Relaxed point defects in Zn2HfO4 (P4122)

Each is one defect in a periodic cell, named by the atoms that it adds and removes. Nearby atoms may have rearranged, and its site needn't be the most stable one. Unless it was free, the lattice is the bulk crystal's, which may come from another functional.

Hf in place of one Zn atom (Hf17O64Zn31, charge +2), loosely relaxed in r2SCAN:
112
Lattice="6.1715 6.1715 -8.6108 6.1715 -6.1715 -8.6108 -6.1715 6.1715 -8.6108" pbc="T T T"
O 6.098 4.647 -23.643
Zn 4.701 6.168 -23.606
O 4.579 3.227 -21.63
O 4.597 6.128 -21.553
Hf 3.102 4.767 -21.533
Zn 6.18 4.797 -21.529
O 7.783 3.219 -21.441
Zn 4.584 7.748 -20.41
O 2.976 4.532 -19.461
Hf 7.589 3.095 -19.396
O 6.236 4.597 -19.428
O 2.954 1.569 -19.3
O 6.229 1.579 -19.299
O 9.137 1.605 -19.26
O 2.938 7.789 -19.279
Zn 4.623 4.615 -18.296
O 1.53 2.871 -17.32
O 7.8 2.96 -17.307
O 1.572 6.209 -17.291
O 1.608 9.134 -17.304
O 4.608 0.018 -17.175
O 1.561 0.088 -17.229
O 10.786 0.087 -17.218
Hf 3.194 1.411 -17.245
Zn 6.172 1.356 -17.224
Hf 9.155 1.409 -17.2
O 4.592 6.223 -17.165
Hf 3.084 7.578 -17.218
O 4.548 2.96 -17.14
Zn 7.722 4.616 -16.151
Zn 1.57 4.618 -16.129
Zn 1.595 10.716 -16.1
O -0.054 1.584 -15.163
O 3.211 1.605 -15.185
O 3.223 7.778 -15.158
Zn 4.808 -0.01 -15.056
O 6.118 1.577 -15.148
O 9.394 1.569 -15.147
Hf 4.759 3.093 -15.052
Zn -1.349 6.192 -15.068
Zn 4.799 6.18 -15.07
O -0.033 7.765 -15.133
Hf -1.396 9.262 -15.086
O 3.228 -1.601 -14.972
O 6.126 -1.579 -15.003
O 9.396 -1.584 -14.98
Hf -1.475 3.116 -15.004
O -0.068 4.569 -15.021
O 3.204 4.551 -14.987
O 6.111 4.597 -15.017
Zn 1.614 1.583 -13.962
Zn 7.716 1.578 -13.962
Zn 1.591 7.752 -13.996
O 4.576 -2.952 -13.003
O 4.602 -0.047 -12.968
O -1.623 3.205 -12.99
O 4.562 3.22 -13.007
O -1.576 6.113 -12.994
O 4.594 6.118 -12.97
Hf 3.097 -1.408 -12.908
Zn 6.17 -1.371 -12.92
O 1.58 -0.053 -12.865
Zn 0.003 4.8 -12.913
Hf 3.076 4.765 -12.925
Zn 6.167 4.799 -12.915
O 1.572 6.125 -12.867
O 7.8 -2.966 -12.847
O 7.751 -0.059 -12.842
O 1.597 3.22 -12.833
O 7.768 3.225 -12.818
Zn -1.54 7.751 -11.875
Zn 4.561 7.754 -11.874
Zn 4.584 1.581 -11.839
O -3.221 4.586 -10.856
O 2.946 4.571 -10.862
Hf 7.651 -3.056 -10.832
O 2.972 -1.62 -10.846
O 6.243 -1.603 -10.814
Zn 1.376 0.009 -10.767
Zn 7.525 0.019 -10.766
Hf 1.407 3.082 -10.763
Hf 7.571 3.088 -10.751
O 0.049 4.593 -10.831
O 6.249 4.645 -10.803
Zn 1.367 6.163 -10.781
O 6.232 -4.589 -10.673
O 0.049 1.577 -10.701
O 2.953 1.607 -10.678
O 6.208 1.592 -10.702
Zn 4.606 -1.554 -9.705
Zn 4.579 4.545 -9.736
Zn -1.566 4.554 -9.698
O 1.582 0.052 -8.671
O 1.613 2.946 -8.703
O 1.566 6.191 -8.66
Hf 6.172 -4.779 -8.613
Zn 0.002 1.369 -8.612
Hf 3.091 1.407 -8.619
Zn 6.172 1.372 -8.612
O 4.646 -3.3 -8.514
O 4.601 0.037 -8.543
O -1.609 2.945 -8.521
O 4.567 2.963 -8.532
Zn 1.569 4.555 -7.525
O 3.239 1.617 -6.558
O -0.044 1.577 -6.522
Hf -1.403 3.081 -6.461
O 3.198 -1.639 -6.376
Zn 1.593 1.576 -5.426
Hf 3.074 -1.406 -4.304
O 1.579 -0.044 -4.283
Zn 1.479 -0.008 -2.228
